Relaxed structures from a DFT study of the aqueous equilibrium [Cu(H2O)4]⁺ + C2H3N3 ⇌ [Cu(C2H3N3)(H2O)2]⁺ + 2 H2O; ligand, in any protonation state: 1,2,3-triazole

They can include metastable forms and fragments. Learned potentials proposed many of the starting structures.

A dissolved species (2 C, 1 Cu, 5 H, 3 N and 1 O atoms, charge +1, singlet), relaxed in B3LYP-D4 in a continuum of water:
12
pbc="F F F"
Cu -1.237 -1.155 0.109
C 1.788 1.467 -0.533
C 0.988 0.427 -0.959
N 0.116 0.158 0.055
N 0.331 0.964 1.071
N 1.333 1.744 0.71
H 2.609 2.008 -0.996
H 0.982 -0.126 -1.894
O -2.589 -2.516 0.111
H 1.674 2.458 1.357
H -2.484 -3.22 0.774
H -3.508 -2.207 0.194

A dissolved species (2 C, 1 Cu, 7 H, 3 N and 2 O atoms, charge +1, singlet), relaxed in B3LYP-D4 in a continuum of water:
15
pbc="F F F"
Cu -0.78 -0.482 -1.076
C 2.181 1.57 0.879
C 1.614 1.136 -0.302
N 0.506 0.416 0.028
N 0.359 0.381 1.334
N 1.366 1.074 1.837
H 3.061 2.166 1.105
H 1.921 1.29 -1.332
O -2.18 -1.119 0.684
O -1.839 -1.215 -2.553
H -2.397 -1.976 -2.322
H -1.624 -0.859 1.439
H -1.349 -1.482 -3.348
H 1.45 1.179 2.85
H -2.29 -2.079 0.777

A dissolved species (2 C, 1 Cu, 9 H, 3 N and 3 O atoms, charge +1, singlet), relaxed in B3LYP-D4 in a continuum of water:
18
pbc="F F F"
Cu -0.738 0.35 0.771
C 2.856 0.019 -1.238
C 2.16 0.294 -0.077
N 0.833 0.18 -0.365
N 0.675 -0.148 -1.626
N 1.89 -0.242 -2.146
H 3.915 -0.009 -1.479
H 2.518 0.56 0.913
O -1.989 1.551 1.865
O -1.355 -1.432 1.993
O -2.2 -0.32 -1.032
H -1.657 2.441 2.066
H -0.594 -1.929 2.333
H -2.779 0.404 -1.318
H -2.232 1.169 2.724
H -1.826 -2.068 1.43
H -1.476 -0.33 -1.685
H 2.001 -0.49 -3.131

A dissolved species (2 C, 1 Cu, 7 H, 3 N and 2 O atoms, charge +1, singlet), relaxed in B3LYP-D4 in a continuum of water:
15
pbc="F F F"
Cu -0.006 -1.273 0.01
C 1.767 2.43 0.249
C 1.919 1.035 0.234
N 0.694 0.508 0.111
N -0.13 1.55 0.056
N 0.464 2.716 0.135
H 2.52 3.211 0.335
H 2.807 0.412 0.303
O -2.217 -0.356 -0.17
O -0.376 -3.186 0.007
H 0.349 -3.774 -0.265
H -2.818 -0.636 0.539
H -2.68 -0.581 -0.993
H -1.142 1.406 -0.04
H -1.15 -3.463 -0.512

A dissolved species with 12 outer waters (2 C, 1 Cu, 31 H, 3 N and 14 O atoms, charge +1, singlet), relaxed in B3LYP-D4 in a continuum of water:
51
pbc="F F F"
Cu 0.907 0.682 -0.857
C 3.53 3.584 0.377
C 2.987 2.8 -0.624
N 2.043 2.008 -0.046
N 1.986 2.265 1.242
N 2.874 3.209 1.495
H 4.301 4.349 0.377
H 3.209 2.757 -1.687
O -0.827 0.207 0.512
O 0.418 -0.642 -2.231
H -0.563 -0.793 -2.36
H -0.685 0.659 1.373
H 0.768 -0.449 -3.144
H 2.972 3.558 2.489
H -0.703 -0.757 0.721
O 0.048 1.223 2.984
H 0.276 0.287 3.208
H 0.796 1.554 2.43
O -1.607 -0.305 -5.289
H -2.062 0.524 -5.499
H -1.915 -0.551 -4.384
O -3.204 -2.835 0.381
H -3.918 -3.17 0.945
H -3.427 -1.896 0.174
O -3.337 -0.206 -0.412
H -3.999 0.481 -0.244
H -2.487 0.11 -0.01
O 1.07 -0.065 -4.763
H 1.544 -0.762 -5.241
H 0.13 -0.132 -5.068
O 0.464 -1.459 3.453
H 1.387 -1.743 3.535
H 0.138 -1.881 2.623
O -0.548 -2.437 1.075
H -1.476 -2.71 0.896
H 0 -2.773 0.323
O 2.929 4.029 4.09
H 2.128 3.609 4.501
H 3.682 3.695 4.6
O 1.075 -3.063 -1.043
H 0.822 -3.793 -1.628
H 0.897 -2.244 -1.562
O -2.386 -3.79 -2.068
H -2.708 -3.579 -1.16
H -1.496 -4.151 -1.937
O -2.154 -1.127 -2.719
H -2.238 -2.102 -2.572
H -2.69 -0.716 -2.002
O 0.695 2.834 5.11
H 0.379 2.243 4.38
H -0.027 3.464 5.258

A dissolved species with 12 outer waters (2 C, 1 Cu, 31 H, 3 N and 14 O atoms, charge +1, singlet), relaxed in B3LYP-D4 in a continuum of water:
51
pbc="F F F"
Cu 1.26 -0.328 -0.037
C 3.381 2.834 1.492
C 3.22 1.453 1.329
N 2.087 1.265 0.633
N 1.605 2.48 0.399
N 2.347 3.442 0.896
H 4.167 3.395 1.993
H 3.835 0.62 1.658
O -0.8 0.27 -0.789
O 0.912 -2.168 -0.566
H 1.597 -2.892 -0.624
H -1.056 -0.379 -1.484
H -0.833 1.179 -1.154
H 0.698 2.664 -0.125
H 0.241 -2.258 -1.295
O -0.904 -1.147 3.232
H -1.453 -0.567 2.65
H -1.44 -1.29 4.027
O 1.25 -5.213 1.719
H 0.534 -4.533 1.765
H 1.718 -5.147 2.566
O -0.662 -3.237 1.465
H -0.759 -2.554 2.174
H -0.099 -2.804 0.784
O 1.702 6.072 0.054
H 1.939 5.189 0.43
H 1.296 6.558 0.788
O -1.66 -2.821 -4.779
H -1.779 -2.067 -5.379
H -0.928 -3.326 -5.166
O -2.835 -3.144 -0.241
H -2.124 -3.247 0.438
H -3.177 -4.038 -0.39
O 2.657 -4.153 -0.387
H 2.213 -4.614 0.37
H 2.662 -4.797 -1.112
O -2.497 3.123 1.177
H -2.49 2.155 1.371
H -2.125 3.541 1.968
O -0.145 5.486 -1.893
H 0.313 5.495 -2.748
H 0.541 5.748 -1.228
O -0.7 3.01 -0.895
H -1.365 3.156 -0.176
H -0.555 3.888 -1.331
O -2.333 0.368 1.433
H -3.187 -0.058 1.26
H -1.812 0.262 0.593
O -1.212 -2.042 -2.169
H -1.368 -2.329 -3.098
H -1.877 -2.5 -1.6

A dissolved species with 12 outer waters (2 C, 1 Cu, 33 H, 3 N and 15 O atoms, charge +1, singlet), relaxed in B3LYP-D4 in a continuum of water:
54
pbc="F F F"
Cu 0.44 0.147 0.078
C 2.865 3.255 -1.164
C 2.247 2.536 -0.156
N 1.506 1.561 -0.75
N 1.643 1.647 -2.054
N 2.454 2.662 -2.304
H 3.538 4.108 -1.154
H 2.286 2.656 0.923
O 1.288 -1.883 -0.598
O -0.182 -0.37 1.985
O -1.578 -0.324 -0.875
H 2.69 2.889 -3.307
H 2.244 -1.847 -0.753
H 1.152 -2.579 0.102
H -1.05 -0.835 1.912
H 0.4 -0.97 2.517
H -1.895 0.449 -1.403
H -1.34 -0.997 -1.553
O -2.025 0.258 5.219
H -1.452 0.88 4.715
H -2.771 0.063 4.604
O -4.067 -0.33 3.433
H -3.613 -0.667 2.626
H -4.549 0.459 3.143
O 1.177 -2.105 3.544
H 0.579 -2.102 4.342
H 2.069 -1.91 3.868
O 1.33 1.236 -6.165
H 0.813 0.858 -5.41
H 1.834 0.491 -6.527
O -2.135 1.717 -2.612
H -2.978 1.665 -3.086
H -1.467 1.32 -3.222
O -0.538 -1.983 5.609
H -1.15 -2.734 5.635
H -1.112 -1.182 5.466
O 0.88 -3.72 1.337
H -0.033 -4.047 1.325
H 0.962 -3.219 2.183
O -2.623 -1.405 1.352
H -2.736 -2.36 1.228
H -2.407 -1.036 0.457
O 2.919 3.112 -4.959
H 3.838 2.95 -5.221
H 2.386 2.421 -5.434
O -0.048 0.47 -3.935
H 0.592 0.842 -3.277
H -0.166 -0.465 -3.656
O -0.395 -2.016 -2.714
H 0.305 -2.126 -2.023
H -0.632 -2.905 -3.015
O -0.359 1.827 3.613
H -0.299 1.098 2.948
H -0.836 2.541 3.164
